Relaxed surfaces of Mo5N9Ta (Cm)

Miller indices refer to the conventional cell with roughly a = 5.0 Å, b = 8.6 Å, c = 15.7 Å, beta = 96.2°. A slab's termination, or an adsorbate's site, needn't be the most stable one. Unless it was free, the lattice is the bulk crystal's, which may come from another functional.

A (023) slab (40 Mo, 72 N and 8 Ta atoms), relaxed in r2SCAN with the first 44 atoms held:
120
Lattice="4.9855 0 0 0.8195 20.2305 0 0 0 27.7119" pbc="T T F"
N 5.045 10.238 11.814
N 4.206 3.63 11.925
N 2.377 17.042 11.864
Mo 0.794 8.332 12.12
Mo 4.975 1.711 12.217
Mo 1.649 15.127 12.165
N 4.996 6.457 12.503
N 2.419 13.257 12.571
N 5.021 20.067 12.615
Mo 0.831 4.522 12.661
Ta 1.619 11.271 12.665
Ta 0.825 18.063 12.705
N 2.405 9.375 12.896
N 5.028 16.179 12.948
N 1.624 2.732 13.041
Mo 3.287 7.446 13.194
Mo 4.142 14.244 13.236
Mo 2.482 0.821 13.295
N 2.408 5.582 13.535
N 5.037 12.392 13.59
N 2.401 19.197 13.641
N 4.117 1.824 14.142
N 4.898 8.407 14.071
N 2.535 15.212 14.12
Mo 0.831 6.612 14.385
Mo 1.605 13.43 14.447
Mo 0.029 0.007 14.499
N 4.996 4.735 14.591
N 2.419 11.556 14.634
N 5.021 18.356 14.69
N 2.552 7.507 15.124
N 1.713 0.9 15.236
N 4.87 14.312 15.174
Mo 3.287 5.601 15.43
Mo 4.142 12.396 15.475
Mo 3.301 19.21 15.528
N 2.503 3.726 15.814
N 4.912 10.527 15.882
N 2.528 17.336 15.926
Mo 3.324 1.791 15.971
Ta 4.112 8.54 15.975
Ta 3.317 15.332 16.016
N 4.898 6.644 16.207
N 2.535 13.448 16.258
N 1.71 0.343 7.643
N 4.034 7.055 7.571
N 4.885 13.78 7.602
N 4.878 10.532 7.832
Mo 0.826 12.295 7.904
N 2.543 17.337 7.865
Mo 1.604 19.087 7.949
Mo 5.022 5.553 7.962
N 4.169 3.781 8.059
N 1.713 6.123 8.474
N 2.532 12.802 8.462
N 4.881 19.593 8.508
Mo 3.342 10.999 8.865
Mo 4.072 17.783 8.919
Mo 2.535 4.401 9.015
N 2.502 9.211 9.17
N 1.754 2.543 9.296
Mo 3.412 7.273 9.342
N 4.875 15.985 9.252
Ta 2.581 0.552 9.433
Ta 4.02 13.985 9.402
N 4.908 12.139 9.657
N 2.506 18.94 9.699
N 4.171 5.509 9.777
Mo 0.814 10.178 9.877
Mo 1.609 16.963 9.93
Mo 5.026 3.553 9.995
N 4.895 8.318 10.185
N 2.505 15.106 10.248
N 4.114 1.675 10.308
N 2.403 11.145 10.777
N 5.019 17.955 10.83
N 1.678 4.566 10.85
Mo 3.306 9.33 11.072
Mo 4.095 16.153 11.14
Mo 2.535 2.719 11.2
N 2.476 7.453 11.264
N 4.898 14.281 11.315
N 1.72 0.848 11.376
N 4.116 0.004 16.372
Mo 0.775 4.734 16.505
Mo 1.667 11.527 16.548
Mo 0.793 18.327 16.628
N 4.891 2.861 16.85
N 2.55 9.67 16.903
N 4.912 16.467 16.949
N 2.405 5.727 17.385
N 5.025 12.524 17.434
N 2.443 19.305 17.512
Mo 3.285 3.887 17.73
Mo 4.125 10.698 17.791
N 2.408 1.966 17.902
N 4.986 8.765 17.925
N 2.475 15.55 17.94
Mo 3.344 17.489 17.862
N 4.993 4.829 18.473
N 2.427 11.602 18.527
N 5.073 18.354 18.649
Mo 0.736 2.91 18.686
Mo 1.69 9.669 18.73
Mo 0.799 16.42 18.768
Ta 1.565 5.82 19.177
Ta 0.879 12.6 19.218
N 2.526 7.895 19.328
N 4.907 14.706 19.347
Mo 1.826 19.253 19.3
N 4.777 1.299 19.354
N 2.318 3.952 19.646
Mo 3.034 1.757 19.729
Mo 4.292 8.458 19.72
N 5.119 10.734 19.679
Mo 3.119 15.243 19.784
N 2.421 17.382 19.755
N 5.197 7.027 20.226
N 2.061 0.224 20.25
N 2.224 13.809 20.286

A (012) slab (40 Mo, 72 N and 8 Ta atoms), relaxed in r2SCAN with the first 40 atoms held:
120
Lattice="4.9855 0 0 -1.6733 23.1987 0 0 0 25.7564" pbc="T T F"
Mo 0.794 10.731 11.305
N -0.088 12.682 11.285
Ta -0.874 14.591 11.327
N 1.624 5.03 11.441
N -0.084 8.836 11.376
Mo -0.844 18.479 11.382
N -0.115 20.418 11.357
N 1.709 1.291 11.455
Mo 2.522 3.181 11.535
N -0.073 16.571 11.518
N 2.503 7.848 12.3
N 2.405 11.556 12.309
Mo 1.649 17.453 12.316
N 2.535 19.409 12.307
Ta 3.317 21.308 12.336
Mo -0.011 2.018 12.406
N 4.206 3.96 12.391
Mo 3.323 9.735 12.365
N 2.544 15.569 12.402
N 4.202 0.106 12.533
Mo 0.831 4.737 13.247
N 0.059 10.516 13.223
Mo 2.482 0.984 13.347
Mo 0.794 8.586 13.255
N -0.073 14.593 13.316
N 0.042 18.285 13.329
N 1.624 2.912 13.367
N 0.01 6.675 13.367
Mo -0.888 16.475 13.399
N -0.091 22.298 13.424
Mo 3.287 7.555 14.192
N 2.405 9.507 14.172
Ta 1.619 11.416 14.214
N 2.377 17.243 14.244
N 4.117 1.855 14.327
N 2.408 5.661 14.263
Mo 1.649 15.304 14.269
N 2.528 21.315 14.342
Mo 0.029 0.006 14.421
N 2.419 13.396 14.404
N 1.417 9.452 7.144
N 0.321 16.918 7.27
N -0.016 13.119 7.523
N 0.046 21.213 7.485
N 1.695 6.056 7.557
Mo 0.897 11.109 7.642
N 1.699 1.297 7.676
Mo 0.686 15.206 7.694
Mo -0.883 22.984 7.79
Mo 2.175 7.836 7.927
N 4.021 7.882 8.174
N 2.444 15.752 8.258
N 4.054 0.216 8.399
N 2.392 12.01 8.445
Mo 3.277 13.926 8.454
Ta 1.689 17.74 8.522
N 2.422 19.667 8.541
Mo 1.59 21.573 8.55
N 4.169 4.55 8.595
Mo -0.033 6.297 8.665
N 0.022 11.018 9.342
Mo -0.857 20.58 9.403
Ta 2.569 1.3 9.496
Mo 2.467 5.238 9.548
Mo 0.817 12.961 9.469
N -0.108 14.833 9.451
N 0.086 18.655 9.506
N 0.025 22.595 9.49
N 1.739 3.285 9.62
N 1.509 7.217 9.689
N 2.557 13.7 10.336
Mo 3.26 7.883 10.425
Mo 3.29 11.76 10.357
N 2.405 17.694 10.423
N 2.539 21.43 10.427
N 4.099 2.25 10.512
Mo -0.012 4.152 10.457
N 4.094 6.068 10.53
N 2.52 9.867 10.464
Mo 1.621 19.612 10.497
N -0.074 8.478 15.168
Mo -0.828 14.282 15.204
N 0.033 16.243 15.226
Ta 0.808 18.129 15.178
N 1.687 0.782 15.305
N 0.058 4.724 15.284
Mo 0.839 6.628 15.252
N 0.034 12.397 15.278
Mo 0.818 22.01 15.306
N 0.062 20.101 15.405
N 2.542 7.428 16.118
N 2.474 11.336 16.146
Mo 3.161 1.467 16.235
Mo 3.328 5.495 16.188
N 2.503 15.121 16.193
N 2.376 19.041 16.224
Mo 3.334 20.99 16.23
N 2.545 3.588 16.321
Mo 1.607 13.257 16.307
N 2.446 22.924 16.284
Ta 4.087 8.357 16.969
Mo 0.844 4.583 17.143
Mo -0.833 12.107 17.079
N -0.049 6.545 17.174
N -0.081 14.077 17.218
N -0.034 21.76 17.171
N 0.045 18.292 17.303
N 0.029 10.309 17.406
Mo 0.885 20.102 17.353
Mo 3.256 18.334 17.834
Mo 1.804 10.806 17.914
Ta 3.253 14.866 17.929
N 2.845 1.687 18.001
N 2.427 5.259 18.121
Mo 3.306 3.549 18.213
N 2.725 9.338 18.23
N 2.542 12.934 18.192
N 0.141 3.541 18.532
N 2.469 19.896 18.544
N 2.962 16.679 18.617

A (010) slab (30 Mo, 54 N and 6 Ta atoms), relaxed in r2SCAN:
90
Lattice="4.9855 0 0 -1.6733 15.6056 0 0 0 26.3863" pbc="T T F"
N 4.03 1.163 7.476
N 2.384 3.62 7.602
Mo 0.987 4.803 7.567
N 2.236 6.265 7.602
Mo 3.891 10.064 7.58
N 2.691 11.532 7.602
Mo 1.023 15.389 7.578
N 2.511 8.873 7.683
N 2.446 14.167 7.661
Mo 0.08 0.032 8.854
N 1.74 1.148 8.869
N -0.097 3.716 8.884
Mo 3.316 5.045 8.869
N 0.008 6.178 8.883
N 0.061 9.008 8.885
Mo 1.598 10.362 8.896
N -0.092 11.452 8.863
N -0.045 14.271 8.941
Mo 3.327 2.321 8.977
Ta 1.559 7.529 9.024
Ta 3.366 12.858 9.01
N 4.168 1.191 10.339
N 2.488 3.73 10.256
N 2.4 6.203 10.308
N 2.404 9.031 10.266
N 2.514 11.5 10.303
N 2.556 14.32 10.268
Mo 0.777 4.922 10.362
Mo -0.863 10.206 10.365
Mo 0.828 15.507 10.368
N 1.647 1.215 11.761
N 0.01 3.717 11.837
Mo 3.294 4.925 11.756
N -0.089 6.235 11.806
Mo 1.608 10.212 11.76
N 0.008 11.533 11.802
Mo -1.657 15.508 11.757
N -0.103 9.016 11.853
N 0.059 14.313 11.851
Mo 2.544 0.044 13.193
N 4.226 1.197 13.193
Mo 0.848 2.354 13.193
N 2.42 3.705 13.193
Mo 0.826 5.042 13.193
N 2.555 6.212 13.193
Ta 4.1 7.553 13.193
N 2.516 8.999 13.193
Mo -0.911 10.354 13.193
N 2.351 11.504 13.193
Ta 0.814 12.832 13.193
N 2.42 14.286 13.193
N 0.01 3.717 14.55
N -0.103 9.016 14.533
N 0.059 14.313 14.535
N 1.647 1.215 14.625
Mo 3.294 4.925 14.631
N -0.089 6.235 14.58
Mo 1.608 10.212 14.626
N 0.008 11.533 14.584
Mo -1.657 15.508 14.629
N 4.168 1.191 16.047
Mo 0.777 4.922 16.024
Mo -0.863 10.206 16.021
Mo 0.828 15.507 16.018
N 2.488 3.73 16.13
N 2.4 6.203 16.078
N 2.404 9.031 16.12
N 2.514 11.5 16.083
N 2.556 14.32 16.118
Mo 3.327 2.321 17.409
Ta 1.559 7.529 17.362
Ta 3.366 12.858 17.376
N -0.045 14.271 17.445
Mo 0.08 0.032 17.532
N 1.74 1.148 17.518
N -0.097 3.716 17.502
Mo 3.316 5.045 17.518
N 0.008 6.178 17.503
N 0.061 9.008 17.501
Mo 1.598 10.362 17.49
N -0.092 11.452 17.524
N 2.511 8.873 18.703
N 2.446 14.167 18.726
N 2.384 3.62 18.785
Mo 0.987 4.803 18.82
N 2.236 6.265 18.784
Mo 3.891 10.064 18.806
N 2.691 11.532 18.784
Mo 1.023 15.389 18.809
N 4.03 1.163 18.91

A (131) slab (50 Mo, 90 N and 10 Ta atoms), relaxed in r2SCAN with the first 53 atoms held:
150
Lattice="8.6221 0 0 2.8466 15.9536 0 0 0 27.2101" pbc="T T F"
Mo 1.41 4.989 11.447
Mo 4.265 4.982 11.479
Mo 7.18 5.094 11.505
Mo 8.613 10.313 11.743
Mo 2.844 10.306 11.779
Mo 5.69 10.455 11.769
N 4.219 14.48 11.761
N 10.119 14.5 11.754
N 7.16 14.469 11.899
N 5.795 3.646 11.98
N 8.549 3.624 11.996
N 2.844 3.618 12.111
N 1.486 0.964 12.345
N 4.284 0.989 12.304
N 7.156 0.989 12.307
N 5.695 6.097 12.478
N 2.775 6.081 12.556
N 8.674 6.051 12.584
N 5.731 8.832 13.024
Ta 7.175 12.689 13.115
N 2.764 8.798 13.183
N 8.667 8.783 13.16
Mo 2.883 1.928 13.369
Ta 1.404 7.199 13.622
N 5.807 11.249 13.64
N 8.522 11.234 13.596
N 2.889 11.233 13.716
Mo 4.279 15.31 13.678
Mo 10.043 15.316 13.65
Mo 7.196 15.443 13.712
Mo 5.734 4.473 13.874
Mo 8.589 4.466 13.907
Mo 2.882 4.578 13.932
Mo 4.315 9.798 14.17
Mo 7.168 9.79 14.206
Mo 10.014 9.939 14.196
N 5.822 13.984 14.181
N 8.543 13.965 14.188
N 2.862 13.954 14.326
N 1.497 3.131 14.407
N 4.251 3.108 14.423
N 7.168 3.103 14.538
N 2.858 0.474 14.734
N 8.608 0.474 14.732
N 5.81 0.448 14.772
N 1.397 5.582 14.906
N 4.376 5.535 15.011
N 7.099 5.565 14.983
N 10.055 8.316 15.451
Ta 2.877 12.173 15.542
N 4.369 8.267 15.587
N 7.088 8.282 15.61
Mo 7.207 1.413 15.797
N 1.369 1.728 7.494
N 4.127 1.82 7.528
N 8.614 6.681 7.666
N 2.715 6.888 7.692
N 5.624 9.918 8.258
Mo 2.546 2.71 8.412
N 8.592 9.616 8.397
N 2.687 9.73 8.418
Ta 9.986 8.316 8.734
Mo 4.423 0.636 8.85
Mo 1.317 0.327 8.899
N 2.832 12.248 8.939
N 8.409 12.196 8.876
Mo 7.16 0.399 8.971
Mo 8.638 5.623 9.035
Mo 2.867 5.769 9.014
N 5.772 12.254 9.036
Mo 5.715 5.444 9.133
N 1.494 4.224 9.167
Mo 4.279 10.722 9.232
Mo 7.099 10.651 9.262
Mo 9.935 10.996 9.275
N 8.552 15.004 9.302
N 5.815 15.078 9.253
N 4.299 4.23 9.413
N 2.823 14.942 9.442
N 7.154 4.168 9.611
Ta 7.11 13.383 9.754
N 2.777 1.539 9.851
N 8.583 1.473 9.9
N 5.747 1.537 9.961
N 4.395 6.591 10.146
N 7.03 6.62 10.124
N 1.367 6.653 10.092
N 10.022 9.371 10.586
Ta 2.85 13.114 10.701
N 4.322 9.285 10.762
N 7.069 9.286 10.771
Mo 7.189 2.472 10.992
Ta 5.704 7.763 11.242
N 4.188 11.709 11.17
N 10.082 11.736 11.183
N 7.185 11.821 11.244
Mo 5.709 15.876 11.225
Mo 2.876 15.927 11.3
Mo 8.579 15.866 11.274
Ta 5.718 6.655 16.035
N 4.231 10.717 16.013
N 7.233 10.71 16.141
N 10.115 10.74 16.068
Mo 5.755 14.815 16.061
Mo 8.587 14.822 16.094
Mo 2.909 14.949 16.158
Mo 4.272 3.945 16.306
Mo 1.425 3.969 16.251
Mo 7.178 4.055 16.359
Mo 2.873 9.279 16.607
Mo 8.635 9.298 16.614
Mo 5.721 9.436 16.625
N 4.25 13.441 16.629
N 10.161 13.458 16.597
N 7.187 13.459 16.685
N 2.837 2.646 16.933
N 5.804 2.57 16.887
N 8.568 2.617 16.903
N 7.128 15.878 17.159
N 2.868 5.097 17.285
N 4.39 15.863 17.252
N 10.017 15.905 17.268
N 5.686 5.08 17.396
N 8.639 5.078 17.353
N 5.726 7.796 17.928
Ta 7.23 11.799 17.933
Ta 1.442 6.174 18.188
N 2.811 7.796 18.273
N 8.74 7.774 18.303
Mo 2.736 1.031 18.422
Mo 10.051 14.222 18.404
N 2.909 10.249 18.459
N 5.844 10.24 18.548
N 8.499 10.214 18.548
Mo 4.39 14.245 18.536
Mo 7.22 14.45 18.513
Mo 5.667 3.421 18.635
Mo 2.884 3.651 18.715
Mo 8.639 3.562 18.751
N 5.874 12.941 18.837
Mo 7.116 8.778 18.933
N 8.62 13.025 18.866
Mo 4.318 8.927 18.967
N 1.431 2.175 19.108
N 4.251 2.228 19.148
Mo 10.157 9.109 19.054
N 5.823 15.445 19.517
N 1.487 4.881 19.596
N 2.895 14.206 19.605
N 7.158 3.559 19.821

A (113) slab (40 Mo, 72 N and 8 Ta atoms), relaxed in r2SCAN with the first 44 atoms held:
120
Lattice="4.9628 0 0 1.5725 21.2206 0 0 0 27.3389" pbc="T T F"
N 2.416 5.689 11.39
N 4.885 16.205 11.49
Mo 5.749 14.322 11.6
N 0.802 1.866 11.831
Ta 5.73 10.432 11.902
N 4.943 12.419 11.89
N 4.928 8.533 12.022
Mo 1.587 21.21 12.135
Mo 4.111 6.565 12.241
N 2.367 19.309 12.209
N 4.886 4.647 12.549
N 2.488 15.261 12.514
Mo 4.128 2.682 12.627
Mo 3.238 13.334 12.672
N 3.289 0.892 12.888
N 2.325 11.501 12.915
Mo 4.07 20.164 13.067
N 2.488 7.44 13.174
Mo 1.604 5.579 13.312
Ta 4.079 16.23 13.38
N 4.846 18.245 13.39
N 2.546 3.726 13.548
N 4.859 14.347 13.47
Mo 5.723 12.499 13.791
N 4.977 10.591 13.903
N 2.433 21.075 13.99
Mo 1.568 19.179 14.135
N 4.864 6.554 14.17
N 2.52 17.329 14.383
Mo 4.128 4.674 14.463
N 4.92 2.767 14.561
N 2.426 13.283 14.66
Mo 3.29 11.401 14.77
N 4.878 20.165 15.001
Ta 3.272 7.51 15.072
N 2.484 9.498 15.06
N 2.469 5.612 15.192
Mo 4.091 18.288 15.305
Mo 1.652 3.644 15.412
N 4.871 16.388 15.379
N 2.427 1.726 15.719
N 4.992 12.34 15.684
Mo 0.779 10.413 15.843
Mo 3.242 20.981 15.797
Mo 5.799 18.027 7.45
N 4.811 16.443 7.528
N 0.896 5.526 7.659
N 4.606 12.46 7.737
N 0.819 2.278 7.9
Mo 4.885 4.024 7.979
N 5.004 8.892 8.173
Mo 4.202 10.773 8.256
N 2.283 18.98 8.275
N 3.206 4.53 8.529
Mo 3.183 17.213 8.473
N 2.396 15.268 8.638
N 2.453 11.329 8.717
Ta 3.151 13.368 8.821
Mo 2.425 2.714 8.926
N 3.263 1.009 9.098
Mo 1.627 9.492 9.117
N 4.952 18.172 9.254
Mo 1.568 5.643 9.45
N 2.414 7.595 9.354
Mo 5.66 16.219 9.503
N 4.75 14.351 9.746
N 0.774 3.858 9.772
Mo 4.917 1.879 9.908
N 4.988 10.477 10.023
Mo 4.102 8.537 10.092
Ta 1.563 19.176 10.247
N 2.328 21.135 10.197
N 5.028 6.657 10.326
N 2.348 17.254 10.3
Mo 3.22 15.389 10.628
N 2.497 13.443 10.731
N 3.284 2.779 10.819
Mo 2.45 0.856 10.974
N 2.379 9.49 10.997
N 4.984 20.214 11.21
Mo 1.641 7.599 11.277
N 4.83 8.57 16.111
N 2.398 19.195 16.083
N 5.013 4.564 16.333
Mo 1.608 17.244 16.259
Mo 4.139 2.696 16.508
Ta 1.617 13.287 16.511
N 2.342 15.33 16.565
N 2.401 11.438 16.664
N 0.102 0.848 16.777
Mo 3.233 9.571 16.945
N 2.446 7.663 17.062
N 4.912 18.139 17.2
N 2.468 3.666 17.372
Mo 4.036 16.248 17.357
N 5.025 14.297 17.559
Mo 1.706 1.757 17.689
N 4.183 21.015 17.663
N 4.923 10.409 17.793
Mo 0.777 8.495 17.986
Ta 0.914 4.654 18.116
N 4.858 6.532 18.182
N 2.345 17.216 18.23
Mo 1.616 15.351 18.445
N 5.029 2.831 18.5
Mo 4.225 0.83 18.608
N 2.417 13.564 18.617
Mo 3.335 7.293 18.855
N 2.418 9.424 18.877
Mo 5.47 18.016 18.995
N 1.688 20.324 19.142
N 2.192 5.948 19.24
Mo 4.133 13.896 19.267
N 4.889 16.135 19.32
Mo 3.47 20.639 19.407
Ta 4.057 10.351 19.504
N 2.553 1.268 19.609
N 4.81 8.634 19.871
N 4.481 12.304 20.037
N 4.404 19.058 20.014

A (011) slab (30 Mo, 54 N and 6 Ta atoms), relaxed in r2SCAN with the first 36 atoms held:
90
Lattice="4.9855 0 0 -1.6733 17.81 0 0 0 26.3113" pbc="T T F"
N 0.01 4.671 11.202
N 2.552 7.494 11.21
N 2.535 13.542 11.221
N 4.117 1.727 11.302
N -0.091 16.637 11.341
N -0.073 10.601 11.394
Mo 3.287 5.678 11.866
Ta 4.112 8.666 11.855
Mo 1.649 11.694 11.863
Mo 0.029 0.007 11.99
N -0.088 6.847 12.435
N 1.713 1.022 12.548
N 2.528 16.004 12.528
N 2.503 3.907 12.591
N 2.544 9.94 12.556
N 0.042 12.809 12.552
Mo 3.324 2.035 13.105
Mo 0.794 5.007 13.086
Mo -0.888 11.12 13.204
Mo 0.808 17 13.192
N -0.073 9.313 13.736
N 4.117 0.347 13.811
N -0.084 3.238 13.767
N 2.405 6.113 13.768
N 2.377 12.121 13.755
N 0.035 15.232 13.931
Mo 3.323 4.409 14.411
Mo 1.649 10.294 14.407
Ta 0.825 13.28 14.392
Mo 3.301 16.326 14.417
N 2.503 2.603 14.962
N 0.059 5.426 14.97
N 0.042 11.474 14.981
N 2.401 14.569 15.101
N -0.049 17.469 15.062
N 2.419 8.533 15.154
N 0.323 9.51 7.257
N 1.534 3.634 7.571
N 2.614 12.317 7.557
Mo 0.675 8.037 8.22
Ta 1.71 10.68 8.224
Mo -0.996 13.525 8.162
Mo 2.492 2.216 8.305
N 2.431 8.735 8.606
N 1.646 0.468 8.694
N 4.189 2.837 8.668
N -0.053 6.042 8.733
N 0.132 11.889 8.844
N 2.736 14.804 8.796
Mo 0.872 4.221 9.22
Mo 3.258 7.084 9.372
Mo 1.627 13.158 9.389
Mo 0.013 1.243 9.521
N -0.067 14.137 9.935
N 1.616 2.512 10.039
N 2.385 5.311 9.979
N -0.114 8.268 10.005
N 2.425 11.322 10.021
N 2.543 17.275 10.151
Mo 2.499 0.597 10.65
Mo 0.805 6.475 10.633
Mo -0.82 12.345 10.667
Ta 3.373 15.335 10.676
Mo 0.816 3.61 15.634
Ta 1.635 6.61 15.597
Mo -0.819 9.658 15.607
Mo 0.795 15.735 15.769
N 2.422 4.818 16.229
N 2.54 10.815 16.221
N -0.063 13.82 16.238
N 0.02 1.841 16.387
N 0.101 7.929 16.432
N 2.471 16.725 16.356
Mo 3.303 3.021 16.816
Mo 3.258 14.87 16.89
Mo 1.631 9.142 17.009
Mo -1.01 17.627 17.025
N 2.571 7.304 17.464
N -0.017 10.182 17.486
N -0.103 4 17.556
N -0.103 15.915 17.682
N 2.393 13.291 17.752
Ta 3.447 11.403 17.923
Mo 3.922 8.371 18.058
Mo 0.625 13.932 18.077
Mo 0.786 2.432 18.187
N 2.604 2.529 18.492
N 0.342 0.593 18.622
N 2.705 9.799 18.748
N -0.298 12.701 18.947

A (13-6) slab (60 Mo, 108 N and 12 Ta atoms), relaxed in r2SCAN with the first 60 atoms held:
180
Lattice="8.6221 0 0 -1.3725 21.002 0 0 0 25.0002" pbc="T T F"
Mo 5.795 19.835 11.138
N 1.55 11.022 11.238
Ta 1.483 16.098 11.173
Mo 0.096 19.73 11.236
N 4.303 11.021 11.265
N 7.221 11.111 11.338
N 1.512 18.235 11.344
Mo 2.949 19.755 11.264
N 5.773 14.526 11.392
N 3.001 4.519 11.543
N 0.13 14.585 11.492
N 2.854 14.579 11.451
N 4.447 18.317 11.464
N 7.167 18.344 11.465
N 1.378 0.769 11.581
N 7.285 0.814 11.594
N 5.722 4.514 11.564
Mo 2.935 9.475 11.601
Mo 7.259 13.149 11.631
N 4.366 0.865 11.652
N 0.042 4.619 11.654
N 4.336 8.062 11.734
N 7.209 8.063 11.736
Mo 1.489 13.04 11.682
Mo 4.344 13.062 11.707
N 1.538 8.079 11.779
Mo 0.078 6.659 11.931
Ta 4.355 2.896 11.965
Mo 2.925 6.534 11.998
Mo 5.783 6.553 12.019
Mo 2.87 0.494 12.981
Ta 5.807 17.759 13.017
Mo 0.023 0.414 13.108
Mo 5.793 0.389 13.08
N 0.006 12.682 13.109
N 5.874 12.682 13.082
N 2.923 12.772 13.181
N 1.475 16.187 13.236
N 5.836 19.896 13.188
N 4.454 16.245 13.335
N 7.178 16.24 13.295
N 0.15 19.978 13.308
N 2.869 20.005 13.309
N 5.702 2.43 13.424
N 2.987 2.474 13.438
N 1.425 6.174 13.407
N 7.325 6.18 13.387
Mo 7.259 11.136 13.445
N 0.068 2.526 13.496
N 4.366 6.28 13.498
Mo 5.813 14.701 13.526
Mo 2.961 14.809 13.475
N 0.038 9.722 13.578
N 2.911 9.724 13.58
N 5.862 9.74 13.623
Mo 0.046 14.723 13.551
Ta 0.057 4.556 13.809
Mo 7.249 8.194 13.841
Mo 4.402 8.319 13.775
Mo 1.485 8.213 13.863
N 6.938 3.399 7.142
N 1.811 8.105 7.233
N 1.554 14.838 7.202
Mo 5.737 16.663 7.549
N -0.047 17.805 7.522
N 0.1 11.358 7.636
N 3.653 1.507 7.717
N 4.3 7.682 7.73
N 7.204 7.952 7.711
N 5.708 11.125 7.712
N 2.871 11.311 7.68
Ta 1.491 12.753 7.668
Mo 2.967 16.39 7.689
N 7.065 15.123 7.798
N 2.937 18.608 7.836
N 6.036 0.817 7.891
Mo 7.213 9.903 7.943
N 4.406 15.196 7.923
Mo 0.095 16.016 7.865
N 0.653 1.64 7.963
N 1.455 4.548 8.004
N 4.018 4.68 8.041
Mo 3.101 6.477 7.973
Mo 1.493 9.648 8.031
N 5.775 18.49 7.989
Mo -0.029 3.287 8.119
Mo 4.366 9.744 8.057
Mo 5.746 2.502 8.228
Ta 2.996 20.604 8.383
Mo 2.806 2.983 8.505
Mo 1.44 18.16 9.228
N 0.003 9.437 9.395
N 5.844 9.4 9.404
Ta 5.76 14.458 9.367
Mo 4.383 18.103 9.405
Mo 7.221 18.133 9.386
Mo 7.234 7.721 9.495
N 2.929 9.474 9.5
N 7.303 2.856 9.633
N 1.448 12.939 9.568
N 4.415 12.957 9.64
N 7.149 12.952 9.592
N 5.808 16.61 9.56
N 2.825 16.692 9.59
N 0.11 16.572 9.698
N 1.547 20.189 9.705
Mo 5.784 11.402 9.834
Mo 2.951 11.506 9.8
N 4.292 20.135 9.774
N -1.32 20.23 9.755
N 1.443 2.876 9.923
N 4.37 2.923 9.86
N 5.875 6.334 9.91
N 0.016 6.359 9.86
N 2.872 6.399 9.866
Mo 0.005 11.429 9.859
Ta 0.101 1.248 10.132
Mo 4.359 4.969 10.051
Mo 1.439 4.89 10.157
Mo 7.262 4.853 10.226
Ta 1.5 19.459 14.728
Mo 7.21 2.143 14.841
Mo 4.343 2.039 14.961
Mo 1.458 2.063 14.975
N 4.29 14.347 14.994
N 1.607 14.356 14.96
N 2.893 0.49 15.113
Mo 2.978 12.709 15.053
N 7.246 14.383 15.068
N 5.804 17.896 15.073
N 5.877 0.58 15.173
N 8.545 0.615 15.192
N 1.384 4.161 15.244
N 4.379 4.169 15.239
N 0.167 17.952 15.212
N 2.851 17.972 15.2
N 7.318 4.176 15.256
N 3.034 7.827 15.255
N 5.748 7.802 15.268
N 0.075 7.856 15.33
Mo 1.52 16.374 15.437
Mo 4.358 16.391 15.422
Mo 7.28 16.451 15.354
N 1.574 11.438 15.547
N 4.362 11.436 15.538
N 7.246 11.354 15.465
Mo 0.1 9.94 15.626
Ta 4.371 6.187 15.671
Mo 5.824 9.837 15.729
Mo 2.955 9.866 15.721
Mo 5.799 3.815 16.64
Ta 7.196 0.156 16.652
Mo 2.92 3.818 16.715
Mo 0.038 4.009 16.749
N -0.015 16.085 16.868
N 5.93 16.07 16.879
N 2.966 16.245 16.869
N 7.237 2.201 16.957
Mo 7.278 14.215 16.986
Mo 5.845 18.093 16.998
N 1.382 2.663 17.113
N 3.076 5.576 17.122
N 7.366 9.319 17.136
N 4.352 2.679 17.247
N 5.643 5.525 17.156
Ta 0.096 7.76 17.219
N 1.437 9.392 17.165
N 4.442 9.665 17.213
Mo -0.045 18.224 17.162
Mo 3.047 18.22 17.164
N 4.488 19.557 17.238
N 7.18 19.576 17.19
N 0.087 5.778 17.445
Mo 7.296 11.481 17.402
N 0.042 12.95 17.442
N 5.908 12.948 17.447
Mo 1.536 11.505 17.571
Mo 4.376 11.522 17.569
N 1.488 18.398 18.177
N 2.899 11.711 18.773
